Relaxed structures from a DFT study of B at the Σ5 (310)[001] symmetric tilt grain boundary in fcc Cu

They can include metastable forms and reference structures, such as a clean host or a free molecule. Learned potentials proposed many of the starting structures, and made any amorphous part.

A periodic cell (BCu160), relaxed in r2SCAN with the first 24 atoms held:
161
Lattice="7.1513 5.6536 0 -7.1513 5.6536 0 0 0 23.2678" pbc="T T T"
Cu 0.894 0.896 0
Cu -4.469 4.713 0
Cu -0.894 4.713 0
Cu 2.682 4.714 0
Cu -2.682 6.549 0
Cu 0.894 6.549 0
Cu 4.47 6.549 0
Cu -0.894 10.367 0
Cu -2.681 3.13 1.147
Cu 0.894 3.131 1.147
Cu -2.682 8.784 1.147
Cu 0.894 8.784 1.147
Cu -0.894 1.404 1.563
Cu -4.469 7.059 1.563
Cu -0.894 7.058 1.563
Cu 2.682 7.058 1.563
Cu -0.894 1.404 21.704
Cu -4.469 7.059 21.704
Cu -0.894 7.058 21.704
Cu 2.682 7.058 21.704
Cu -2.681 3.13 22.12
Cu 0.894 3.131 22.12
Cu -2.682 8.784 22.12
Cu 0.894 8.784 22.12
Cu -6.257 5.357 2.098
Cu -2.684 5.357 2.095
Cu 0.893 5.358 2.096
Cu 4.472 5.356 2.095
Cu -4.469 3.695 2.702
Cu -0.893 3.698 2.7
Cu 2.682 3.697 2.701
Cu -0.892 9.349 2.7
Cu 0.895 1.956 3.289
Cu -2.683 7.608 3.285
Cu 0.894 7.609 3.282
Cu 4.472 7.609 3.286
Cu -4.471 5.932 3.826
Cu -0.896 5.933 3.819
Cu 2.686 5.933 3.819
Cu 6.262 5.932 3.826
Cu -2.683 4.239 4.381
Cu 0.896 4.244 4.382
Cu 4.474 4.239 4.38
Cu 0.895 9.891 4.389
Cu -0.89 2.543 4.965
Cu 2.684 2.543 4.965
Cu -0.891 8.194 4.964
Cu 2.683 8.193 4.965
Cu 0.895 0.841 5.537
Cu -2.682 6.493 5.529
Cu 0.895 6.501 5.517
Cu 4.474 6.494 5.529
Cu -4.469 4.801 6.087
Cu -0.896 4.813 6.074
Cu 2.692 4.813 6.073
Cu -0.89 10.455 6.089
Cu -2.683 3.107 6.644
Cu 0.897 3.118 6.645
Cu -2.675 8.76 6.643
Cu 0.896 8.752 6.662
Cu -0.896 1.403 7.224
Cu -4.461 7.057 7.224
Cu -0.896 7.066 7.231
Cu 2.691 7.065 7.233
Cu -6.254 5.35 7.796
Cu -2.681 5.369 7.796
Cu 0.899 5.397 7.756
Cu 4.476 5.368 7.795
Cu -4.454 3.685 8.342
Cu -0.907 3.696 8.309
Cu 2.705 3.697 8.308
Cu -0.899 9.338 8.341
Cu 0.898 1.928 8.861
Cu -2.695 7.615 8.922
Cu 0.899 7.606 8.94
Cu 4.49 7.613 8.923
Cu -4.452 5.923 9.513
Cu 6.249 5.922 9.513
Cu -0.903 5.961 9.524
Cu 2.699 5.959 9.523
Cu 0.9 4.268 9.915
Cu -2.64 4.248 10.096
Cu 4.437 4.249 10.094
Cu 0.898 9.895 10.077
Cu -0.851 2.496 10.47
Cu 2.647 2.498 10.469
Cu -0.917 8.184 10.485
Cu 2.713 8.184 10.484
Cu 0.898 0.901 11.615
B 0.901 3.062 11.636
Cu -0.754 4.732 11.631
Cu 2.555 4.734 11.632
Cu -4.454 4.76 11.631
Cu -2.625 6.543 11.635
Cu 4.421 6.548 11.63
Cu 0.899 6.714 11.635
Cu -0.902 10.416 11.632
Cu -0.844 2.498 12.797
Cu 2.649 2.498 12.796
Cu -0.915 8.185 12.784
Cu 2.715 8.184 12.783
Cu -2.637 4.245 13.165
Cu 4.439 4.248 13.17
Cu 0.899 9.895 13.186
Cu 0.901 4.274 13.35
Cu -0.903 5.958 13.741
Cu 2.703 5.96 13.743
Cu -4.449 5.921 13.75
Cu 6.251 5.922 13.753
Cu -2.692 7.615 14.343
Cu 0.901 7.605 14.327
Cu 4.495 7.614 14.34
Cu 0.901 1.932 14.406
Cu -4.453 3.685 14.924
Cu -0.898 9.339 14.925
Cu -0.906 3.697 14.957
Cu 2.705 3.697 14.957
Cu -6.25 5.351 15.467
Cu -2.678 5.369 15.468
Cu 0.899 5.398 15.51
Cu 4.478 5.369 15.471
Cu -0.894 1.403 16.04
Cu -4.458 7.056 16.041
Cu -0.894 7.064 16.034
Cu 2.694 7.067 16.033
Cu -2.68 3.107 16.622
Cu 0.897 3.118 16.622
Cu -2.674 8.76 16.621
Cu 0.9 8.754 16.604
Cu -4.467 4.802 17.178
Cu -0.896 4.813 17.192
Cu 2.69 4.813 17.192
Cu -0.888 10.457 17.179
Cu 0.897 0.841 17.729
Cu -2.679 6.493 17.736
Cu 0.899 6.502 17.748
Cu 4.475 6.495 17.736
Cu -0.891 2.543 18.302
Cu 2.683 2.542 18.302
Cu -0.889 8.194 18.3
Cu 2.684 8.194 18.303
Cu -2.682 4.24 18.886
Cu 0.897 4.244 18.883
Cu 4.475 4.241 18.885
Cu 0.896 9.893 18.878
Cu -4.47 5.932 19.441
Cu -0.893 5.933 19.447
Cu 2.688 5.933 19.448
Cu 6.261 5.932 19.441
Cu 0.895 1.956 19.978
Cu -2.681 7.609 19.98
Cu 0.897 7.612 19.984
Cu 4.472 7.609 19.98
Cu -4.471 3.697 20.567
Cu -0.893 3.696 20.567
Cu 2.683 3.697 20.567
Cu -0.892 9.349 20.566
Cu -6.257 5.358 21.169
Cu -2.683 5.357 21.171
Cu 0.896 5.359 21.169
Cu 4.474 5.357 21.171

A periodic cell (BCu160), relaxed in r2SCAN with the first 24 atoms held:
161
Lattice="7.1513 5.6536 0 -7.1513 5.6536 0 0 0 23.2678" pbc="T T T"
Cu 0.894 0.896 0
Cu -4.469 4.713 0
Cu -0.894 4.713 0
Cu 2.682 4.714 0
Cu -2.682 6.549 0
Cu 0.894 6.549 0
Cu 4.47 6.549 0
Cu -0.894 10.367 0
Cu -2.681 3.13 1.147
Cu 0.894 3.131 1.147
Cu -2.682 8.784 1.147
Cu 0.894 8.784 1.147
Cu -0.894 1.404 1.563
Cu -4.469 7.059 1.563
Cu -0.894 7.058 1.563
Cu 2.682 7.058 1.563
Cu -0.894 1.404 21.704
Cu -4.469 7.059 21.704
Cu -0.894 7.058 21.704
Cu 2.682 7.058 21.704
Cu -2.681 3.13 22.12
Cu 0.894 3.131 22.12
Cu -2.682 8.784 22.12
Cu 0.894 8.784 22.12
Cu -6.255 5.357 2.095
Cu -2.682 5.357 2.096
Cu 0.893 5.357 2.095
Cu 4.472 5.357 2.096
Cu -4.468 3.697 2.701
Cu -0.894 3.696 2.701
Cu 2.683 3.697 2.701
Cu -0.891 9.35 2.701
Cu 0.896 1.956 3.287
Cu -2.681 7.609 3.287
Cu 0.894 7.609 3.285
Cu 4.471 7.609 3.285
Cu -4.467 5.933 3.826
Cu -0.894 5.934 3.821
Cu 2.684 5.934 3.819
Cu 6.263 5.934 3.822
Cu -2.682 4.241 4.385
Cu 0.894 4.242 4.379
Cu 4.474 4.242 4.38
Cu 0.898 9.896 4.385
Cu -0.892 2.542 4.965
Cu 2.686 2.543 4.967
Cu -0.889 8.195 4.965
Cu 2.684 8.196 4.964
Cu 0.901 0.842 5.532
Cu -2.683 6.495 5.532
Cu 0.893 6.497 5.525
Cu 4.475 6.497 5.525
Cu -4.466 4.805 6.09
Cu -0.896 4.809 6.078
Cu 2.686 4.814 6.069
Cu -0.882 10.463 6.079
Cu 0.895 3.112 6.639
Cu -2.674 8.764 6.64
Cu -2.682 3.11 6.651
Cu 0.901 8.763 6.652
Cu -0.884 1.409 7.228
Cu -4.464 7.058 7.239
Cu -0.893 7.062 7.229
Cu 2.688 7.066 7.222
Cu -6.243 5.375 7.802
Cu -2.686 5.375 7.8
Cu 0.892 5.373 7.773
Cu 4.483 5.373 7.775
Cu -0.892 3.702 8.325
Cu 2.689 3.7 8.298
Cu -0.884 9.352 8.325
Cu -4.464 3.697 8.351
Cu 0.894 1.976 8.898
Cu -2.67 7.628 8.901
Cu 0.9 7.597 8.905
Cu 4.477 7.598 8.905
Cu -0.89 5.948 9.526
Cu 2.689 5.924 9.479
Cu 6.267 5.946 9.527
Cu -4.46 5.967 9.58
Cu -2.667 4.22 10.049
Cu 0.903 4.279 10.037
Cu 4.471 4.275 10.039
Cu 0.893 9.874 10.05
Cu -0.898 2.531 10.471
Cu 2.684 2.612 10.463
Cu 2.687 8.102 10.48
Cu -0.875 8.187 10.47
Cu 0.685 0.919 11.64
Cu -4.463 4.608 11.63
Cu -0.856 4.709 11.631
Cu 2.686 4.849 11.633
B -4.464 6.607 11.636
Cu -2.463 6.573 11.62
Cu 0.834 6.607 11.632
Cu 4.536 6.605 11.626
Cu -0.922 10.364 11.631
Cu -0.901 2.531 12.795
Cu 2.686 2.612 12.807
Cu 2.687 8.102 12.788
Cu -0.882 8.186 12.794
Cu -2.669 4.221 13.213
Cu 0.902 4.278 13.228
Cu 4.471 4.276 13.228
Cu 0.889 9.871 13.212
Cu -0.894 5.947 13.738
Cu 6.264 5.945 13.739
Cu -4.473 5.966 13.689
Cu 2.687 5.923 13.787
Cu 0.891 1.976 14.367
Cu -2.673 7.628 14.368
Cu 0.897 7.598 14.36
Cu 4.476 7.599 14.361
Cu -4.467 3.695 14.915
Cu -0.894 3.701 14.941
Cu -0.887 9.352 14.942
Cu 2.685 3.7 14.969
Cu -6.246 5.374 15.465
Cu -2.689 5.376 15.464
Cu 0.89 5.374 15.493
Cu 4.482 5.374 15.492
Cu -0.886 1.409 16.038
Cu -4.469 7.057 16.027
Cu -0.896 7.06 16.038
Cu 2.686 7.066 16.044
Cu -2.682 3.112 16.615
Cu 0.894 3.111 16.626
Cu -2.676 8.764 16.626
Cu 0.899 8.764 16.614
Cu -4.469 4.806 17.176
Cu -0.899 4.809 17.188
Cu 2.685 4.813 17.199
Cu -0.886 10.463 17.189
Cu 0.899 0.841 17.735
Cu -2.684 6.495 17.733
Cu 0.894 6.498 17.741
Cu 4.475 6.499 17.741
Cu -0.894 2.541 18.302
Cu 2.683 2.541 18.299
Cu -0.891 8.195 18.302
Cu 2.683 8.198 18.302
Cu -2.682 4.242 18.882
Cu 0.893 4.242 18.886
Cu 4.474 4.242 18.887
Cu 0.897 9.896 18.882
Cu -4.469 5.931 19.442
Cu -0.895 5.934 19.444
Cu 2.683 5.936 19.447
Cu 6.26 5.933 19.446
Cu 0.896 1.955 19.98
Cu -2.68 7.61 19.979
Cu 0.895 7.611 19.982
Cu 4.47 7.611 19.982
Cu -4.469 3.696 20.567
Cu -0.896 3.696 20.566
Cu 2.682 3.697 20.565
Cu -0.892 9.349 20.567
Cu -6.255 5.358 21.171
Cu -2.682 5.358 21.171
Cu 0.894 5.359 21.17
Cu 4.472 5.358 21.171

A periodic cell (BCu160), relaxed in r2SCAN with the first 24 atoms held:
161
Lattice="7.1513 5.6536 0 -7.1513 5.6536 0 0 0 23.2678" pbc="T T T"
Cu 0.894 0.896 0
Cu -4.469 4.713 0
Cu -0.894 4.713 0
Cu 2.682 4.714 0
Cu -2.682 6.549 0
Cu 0.894 6.549 0
Cu 4.47 6.549 0
Cu -0.894 10.367 0
Cu -2.681 3.13 1.147
Cu 0.894 3.131 1.147
Cu -2.682 8.784 1.147
Cu 0.894 8.784 1.147
Cu -0.894 1.404 1.563
Cu -4.469 7.059 1.563
Cu -0.894 7.058 1.563
Cu 2.682 7.058 1.563
Cu -0.894 1.404 21.704
Cu -4.469 7.059 21.704
Cu -0.894 7.058 21.704
Cu 2.682 7.058 21.704
Cu -2.681 3.13 22.12
Cu 0.894 3.131 22.12
Cu -2.682 8.784 22.12
Cu 0.894 8.784 22.12
Cu -6.256 5.349 2.095
Cu -2.683 5.349 2.091
Cu 4.473 5.349 2.092
Cu 0.894 5.351 2.087
Cu -4.472 3.68 2.703
Cu -0.895 3.685 2.692
Cu 2.685 3.685 2.691
Cu -0.89 9.335 2.704
Cu 0.895 1.936 3.277
Cu -2.676 7.587 3.277
Cu 0.894 7.589 3.285
Cu 4.466 7.588 3.278
Cu -4.467 5.907 3.816
Cu -0.888 5.906 3.815
Cu 2.678 5.906 3.816
Cu 6.259 5.908 3.818
Cu -2.68 4.209 4.372
Cu 0.896 4.215 4.36
Cu 4.471 4.209 4.373
Cu 0.895 9.865 4.387
Cu -0.894 2.513 4.937
Cu 2.688 2.511 4.936
Cu -0.888 8.158 4.962
Cu 2.68 8.158 4.961
Cu 0.896 0.809 5.513
Cu -2.667 6.449 5.507
Cu 0.895 6.449 5.53
Cu 4.46 6.45 5.508
Cu -4.456 4.76 6.073
Cu -0.885 4.754 6.073
Cu 2.68 4.753 6.075
Cu -0.902 10.412 6.074
Cu -2.673 3.056 6.633
Cu 0.898 3.078 6.607
Cu -2.686 8.707 6.633
Cu 0.896 8.699 6.65
Cu -0.922 1.37 7.167
Cu -4.433 7.024 7.168
Cu -0.901 6.996 7.224
Cu 2.697 6.997 7.223
Cu -6.254 5.296 7.727
Cu -2.648 5.3 7.773
Cu 0.899 5.298 7.786
Cu 4.442 5.297 7.774
Cu -4.426 3.591 8.303
Cu -0.93 9.243 8.303
Cu -0.901 3.63 8.366
Cu 2.696 3.626 8.369
Cu 0.897 1.908 8.756
Cu 0.898 7.501 8.905
Cu -2.709 7.561 8.947
Cu 4.503 7.558 8.946
Cu -4.41 5.836 9.371
Cu 6.206 5.833 9.373
Cu -0.932 5.897 9.521
Cu 2.728 5.894 9.518
Cu 0.897 9.759 9.935
Cu 0.897 4.233 10.031
Cu -2.68 4.147 10.15
Cu 4.475 4.147 10.155
B -6.251 6.159 10.32
Cu -0.712 2.323 10.524
Cu 2.501 2.324 10.527
Cu -0.875 8.129 10.483
Cu 2.67 8.126 10.482
Cu -0.858 4.723 11.614
Cu 2.653 4.728 11.614
Cu -4.625 4.926 11.579
Cu -0.726 10.585 11.582
Cu -2.622 6.606 11.664
Cu 0.892 6.6 11.664
Cu 4.421 6.605 11.667
Cu 0.9 1.126 12.21
Cu -0.994 2.606 12.822
Cu 2.795 2.611 12.823
Cu -0.865 8.272 12.77
Cu 2.663 8.27 12.768
Cu -2.74 4.343 13.13
Cu 4.54 4.346 13.13
Cu 0.899 4.253 13.212
Cu 0.9 9.958 13.3
Cu -0.886 5.992 13.693
Cu 2.682 5.992 13.695
Cu -4.437 6.021 13.795
Cu 6.236 6.021 13.797
Cu 0.9 7.647 14.339
Cu 0.899 2.071 14.441
Cu -2.626 7.67 14.366
Cu 4.424 7.669 14.364
Cu -4.461 3.747 14.947
Cu -0.924 3.761 14.942
Cu 2.721 3.763 14.943
Cu -0.894 9.402 14.947
Cu -6.253 5.447 15.5
Cu -2.67 5.421 15.467
Cu 0.899 5.404 15.454
Cu 4.467 5.421 15.468
Cu -0.874 7.095 16.032
Cu 2.67 7.095 16.032
Cu -0.912 1.472 16.058
Cu -4.445 7.126 16.057
Cu -2.692 3.153 16.628
Cu 0.897 3.169 16.643
Cu -2.665 8.807 16.628
Cu 0.897 8.807 16.611
Cu -0.893 4.844 17.189
Cu 2.686 4.846 17.19
Cu -4.466 4.854 17.185
Cu -0.893 10.509 17.185
Cu 0.896 0.888 17.741
Cu -2.669 6.529 17.737
Cu 0.897 6.523 17.732
Cu 4.462 6.528 17.738
Cu -0.898 2.576 18.314
Cu 2.69 2.577 18.313
Cu -0.885 8.227 18.302
Cu 2.676 8.226 18.302
Cu -2.684 4.269 18.889
Cu 0.897 4.27 18.896
Cu 4.475 4.269 18.888
Cu 0.895 9.924 18.882
Cu -4.468 5.956 19.445
Cu -0.891 5.953 19.447
Cu 2.681 5.953 19.448
Cu 6.258 5.955 19.446
Cu 0.896 1.975 19.982
Cu -2.676 7.626 19.981
Cu 0.894 7.625 19.98
Cu 4.466 7.625 19.981
Cu -4.472 3.711 20.57
Cu -0.895 3.712 20.574
Cu 2.685 3.712 20.573
Cu -0.892 9.364 20.57
Cu -6.257 5.366 21.171
Cu -2.682 5.365 21.172
Cu 0.895 5.365 21.175
Cu 4.471 5.365 21.172

A periodic cell (BCu159), relaxed in r2SCAN with the first 24 atoms held:
160
Lattice="7.1513 5.6536 0 -7.1513 5.6536 0 0 0 23.2678" pbc="T T T"
Cu 0.894 0.896 0
Cu -4.469 4.713 0
Cu -0.894 4.713 0
Cu 2.682 4.714 0
Cu -2.682 6.549 0
Cu 0.894 6.549 0
Cu 4.47 6.549 0
Cu -0.894 10.367 0
Cu -2.681 3.13 1.147
Cu 0.894 3.131 1.147
Cu -2.682 8.784 1.147
Cu 0.894 8.784 1.147
Cu -0.894 1.404 1.563
Cu -4.469 7.059 1.563
Cu -0.894 7.058 1.563
Cu 2.682 7.058 1.563
Cu -0.894 1.404 21.704
Cu -4.469 7.059 21.704
Cu -0.894 7.058 21.704
Cu 2.682 7.058 21.704
Cu -2.681 3.13 22.12
Cu 0.894 3.131 22.12
Cu -2.682 8.784 22.12
Cu 0.894 8.784 22.12
Cu -6.259 5.361 2.108
Cu -2.683 5.363 2.106
Cu 0.897 5.363 2.107
Cu 4.471 5.361 2.109
Cu -4.47 3.702 2.715
Cu -0.893 3.705 2.711
Cu 2.685 3.703 2.715
Cu -0.892 9.355 2.719
Cu 0.895 1.968 3.301
Cu -2.681 7.623 3.302
Cu 0.895 7.622 3.302
Cu 4.469 7.622 3.301
Cu -4.47 5.949 3.841
Cu 2.686 5.949 3.842
Cu 6.259 5.948 3.846
Cu -0.892 5.95 3.838
Cu -2.682 4.262 4.402
Cu 0.897 4.262 4.4
Cu 4.471 4.261 4.413
Cu 0.897 9.914 4.412
Cu -0.891 2.569 4.983
Cu 2.686 2.566 4.996
Cu -0.891 8.216 4.996
Cu 2.684 8.22 4.996
Cu 0.898 0.872 5.562
Cu -2.682 6.521 5.559
Cu 0.899 6.521 5.558
Cu 4.471 6.526 5.562
Cu -4.465 4.842 6.118
Cu -0.889 4.843 6.107
Cu 2.685 4.842 6.118
Cu -0.889 10.483 6.125
Cu -2.675 3.158 6.678
Cu 0.896 3.158 6.678
Cu -2.676 8.783 6.695
Cu 0.896 8.784 6.693
Cu -0.888 1.452 7.249
Cu -4.458 7.1 7.282
Cu -0.89 7.08 7.268
Cu 2.679 7.102 7.281
Cu -6.263 5.395 7.829
Cu -2.67 5.436 7.846
Cu 0.891 5.437 7.846
Cu 4.485 5.396 7.83
Cu -4.463 3.732 8.364
Cu 2.687 3.732 8.366
Cu -0.888 3.789 8.373
Cu -0.887 9.353 8.397
Cu 0.875 2.002 8.916
Cu 4.5 7.656 8.915
Cu -2.643 7.659 9.031
Cu 0.866 7.659 9.029
Cu -4.5 5.972 9.554
Cu 2.722 5.972 9.555
Cu 6.264 5.992 9.554
Cu -0.889 6.187 9.747
Cu 4.503 4.201 10.105
Cu -2.658 4.323 10.073
Cu 0.879 4.324 10.073
Cu 0.873 9.855 10.101
B -0.881 8.402 10.271
Cu 2.61 2.54 10.491
Cu -0.889 2.564 10.492
Cu 2.764 8.193 10.49
Cu 0.868 0.92 11.639
Cu -4.482 4.738 11.629
Cu 2.703 4.738 11.629
Cu -2.783 6.556 11.626
Cu 0.999 6.559 11.623
Cu 4.505 6.57 11.637
Cu -0.886 10.348 11.602
Cu -0.89 4.757 11.664
Cu -0.896 8.062 12.346
Cu -0.89 2.521 12.786
Cu 2.668 2.511 12.781
Cu 2.711 8.165 12.781
Cu 4.486 4.215 13.165
Cu -2.683 4.252 13.2
Cu 0.905 4.251 13.198
Cu 0.889 9.868 13.169
Cu -4.479 5.94 13.723
Cu 2.701 5.94 13.723
Cu 6.261 5.932 13.695
Cu -0.891 5.968 13.719
Cu 0.889 1.954 14.339
Cu -2.637 7.598 14.255
Cu 0.86 7.598 14.252
Cu 4.485 7.607 14.342
Cu -0.89 9.29 14.811
Cu -4.477 3.688 14.911
Cu -0.889 3.706 14.92
Cu 2.697 3.689 14.91
Cu -6.27 5.357 15.432
Cu 0.901 5.377 15.45
Cu 4.491 5.356 15.431
Cu -2.681 5.377 15.451
Cu -0.889 1.407 16.013
Cu -4.459 7.061 15.998
Cu -0.89 7.056 16.01
Cu 2.678 7.06 15.998
Cu -2.682 3.111 16.595
Cu 0.902 3.111 16.594
Cu -2.666 8.747 16.567
Cu 0.884 8.748 16.568
Cu -0.891 10.442 17.13
Cu -4.478 4.806 17.156
Cu -0.891 4.809 17.167
Cu 2.695 4.805 17.154
Cu 0.896 0.838 17.706
Cu -2.683 6.492 17.717
Cu 0.9 6.492 17.716
Cu 4.474 6.491 17.705
Cu -0.892 2.541 18.28
Cu 2.688 2.538 18.276
Cu -0.892 8.188 18.281
Cu 2.679 8.192 18.275
Cu -2.685 4.24 18.865
Cu 0.9 4.24 18.865
Cu 4.476 4.234 18.855
Cu 0.891 9.889 18.856
Cu -4.473 5.93 19.429
Cu -0.893 5.93 19.433
Cu 2.687 5.93 19.427
Cu 6.259 5.928 19.418
Cu 0.895 1.955 19.966
Cu -2.682 7.607 19.97
Cu 0.896 7.607 19.969
Cu 4.471 7.608 19.965
Cu -4.472 3.692 20.552
Cu -0.894 3.691 20.552
Cu 2.684 3.692 20.552
Cu -0.894 9.345 20.553
Cu -6.258 5.357 21.158
Cu -2.682 5.356 21.162
Cu 0.897 5.356 21.162
Cu 4.474 5.356 21.158

A periodic cell (BCu159), relaxed in r2SCAN with the first 24 atoms held:
160
Lattice="7.1513 5.6536 0 -7.1513 5.6536 0 0 0 23.2678" pbc="T T T"
Cu 0.894 0.896 0
Cu -4.469 4.713 0
Cu -0.894 4.713 0
Cu 2.682 4.714 0
Cu -2.682 6.549 0
Cu 0.894 6.549 0
Cu 4.47 6.549 0
Cu -0.894 10.367 0
Cu -2.681 3.13 1.147
Cu 0.894 3.131 1.147
Cu -2.682 8.784 1.147
Cu 0.894 8.784 1.147
Cu -0.894 1.404 1.563
Cu -4.469 7.059 1.563
Cu -0.894 7.058 1.563
Cu 2.682 7.058 1.563
Cu -0.894 1.404 21.704
Cu -4.469 7.059 21.704
Cu -0.894 7.058 21.704
Cu 2.682 7.058 21.704
Cu -2.681 3.13 22.12
Cu 0.894 3.131 22.12
Cu -2.682 8.784 22.12
Cu 0.894 8.784 22.12
Cu -6.257 5.36 2.105
Cu -2.682 5.358 2.106
Cu 0.895 5.359 2.107
Cu 4.471 5.36 2.105
Cu -4.468 3.698 2.713
Cu -0.893 3.696 2.719
Cu 2.682 3.698 2.715
Cu -0.892 9.353 2.712
Cu 0.892 1.961 3.304
Cu -2.683 7.615 3.297
Cu 0.897 7.614 3.297
Cu 4.473 7.615 3.304
Cu -4.472 5.94 3.84
Cu -0.893 5.941 3.836
Cu 2.689 5.94 3.842
Cu 6.26 5.94 3.841
Cu 4.473 4.249 4.403
Cu -2.684 4.252 4.407
Cu 0.898 4.251 4.408
Cu 0.894 9.903 4.404
Cu -0.891 2.553 5.003
Cu 2.682 2.552 4.989
Cu -0.891 8.205 4.983
Cu 2.687 8.207 4.988
Cu 0.89 0.851 5.567
Cu -2.688 6.51 5.551
Cu 0.902 6.51 5.55
Cu 4.479 6.506 5.567
Cu -4.479 4.825 6.118
Cu -0.891 4.831 6.102
Cu 2.7 4.824 6.117
Cu -0.89 10.471 6.116
Cu -2.687 3.13 6.683
Cu 0.905 3.129 6.684
Cu -2.679 8.775 6.679
Cu 0.896 8.776 6.678
Cu -0.889 1.41 7.287
Cu -4.478 7.081 7.266
Cu -0.89 7.084 7.253
Cu 2.698 7.082 7.264
Cu -2.691 5.4 7.812
Cu 0.912 5.4 7.811
Cu -6.279 5.374 7.869
Cu 4.499 5.374 7.868
Cu -0.888 3.727 8.334
Cu -4.493 3.725 8.382
Cu 2.714 3.723 8.382
Cu -0.889 9.358 8.37
Cu 0.88 1.968 8.946
Cu 4.493 7.624 8.945
Cu -2.686 7.636 8.954
Cu 0.907 7.637 8.952
Cu -0.888 5.983 9.527
Cu -4.497 5.96 9.551
Cu 2.717 5.961 9.551
Cu 6.262 5.932 9.705
Cu -2.664 4.282 10.049
Cu 0.887 4.282 10.049
Cu 4.567 4.263 10.275
Cu 0.806 9.918 10.275
Cu 2.663 2.539 10.492
Cu -0.888 2.587 10.489
Cu -0.889 8.193 10.507
Cu 2.709 8.193 10.492
Cu 0.8 0.884 11.633
Cu -4.4 4.778 11.632
Cu -0.889 4.816 11.634
Cu 2.623 4.78 11.632
Cu 4.573 6.536 11.633
Cu -2.689 6.642 11.628
Cu 0.908 6.642 11.625
B -0.887 10.445 11.63
Cu 2.665 2.537 12.774
Cu -0.887 2.586 12.781
Cu -0.89 8.175 12.765
Cu 2.714 8.188 12.774
Cu 4.572 4.257 12.984
Cu 0.804 9.908 12.982
Cu -2.665 4.279 13.216
Cu 0.889 4.279 13.216
Cu 6.264 5.928 13.555
Cu -4.498 5.956 13.715
Cu -0.89 5.973 13.746
Cu 2.723 5.954 13.715
Cu 0.882 1.967 14.321
Cu -2.687 7.632 14.315
Cu 0.912 7.631 14.312
Cu 4.496 7.619 14.32
Cu -4.494 3.722 14.884
Cu -0.888 3.723 14.936
Cu 2.716 3.721 14.885
Cu -0.889 9.354 14.895
Cu -6.28 5.371 15.396
Cu 4.503 5.371 15.396
Cu -2.692 5.397 15.456
Cu 0.915 5.397 15.454
Cu -0.889 1.406 15.978
Cu -4.479 7.078 16.003
Cu -0.888 7.081 16.014
Cu 2.7 7.078 15.999
Cu -2.686 3.126 16.583
Cu 0.907 3.127 16.582
Cu -2.678 8.774 16.588
Cu 0.898 8.774 16.587
Cu -4.482 4.822 17.149
Cu 2.699 4.822 17.15
Cu -0.89 4.83 17.166
Cu -0.891 10.468 17.151
Cu 0.89 0.849 17.698
Cu -2.686 6.509 17.715
Cu 0.905 6.509 17.715
Cu 4.481 6.502 17.697
Cu -0.891 2.55 18.262
Cu 2.681 2.551 18.279
Cu -0.892 8.204 18.284
Cu 2.687 8.204 18.277
Cu 4.473 4.248 18.864
Cu -2.682 4.251 18.858
Cu 0.899 4.251 18.86
Cu 0.895 9.9 18.864
Cu -4.473 5.939 19.426
Cu -0.892 5.941 19.431
Cu 2.688 5.939 19.426
Cu 6.259 5.938 19.425
Cu 0.893 1.962 19.962
Cu -2.683 7.614 19.97
Cu 0.898 7.614 19.969
Cu 4.475 7.615 19.961
Cu -0.894 3.695 20.547
Cu -4.468 3.698 20.553
Cu 2.681 3.697 20.553
Cu -0.893 9.352 20.556
Cu -6.256 5.36 21.161
Cu -2.68 5.358 21.16
Cu 0.894 5.359 21.16
Cu 4.47 5.36 21.161
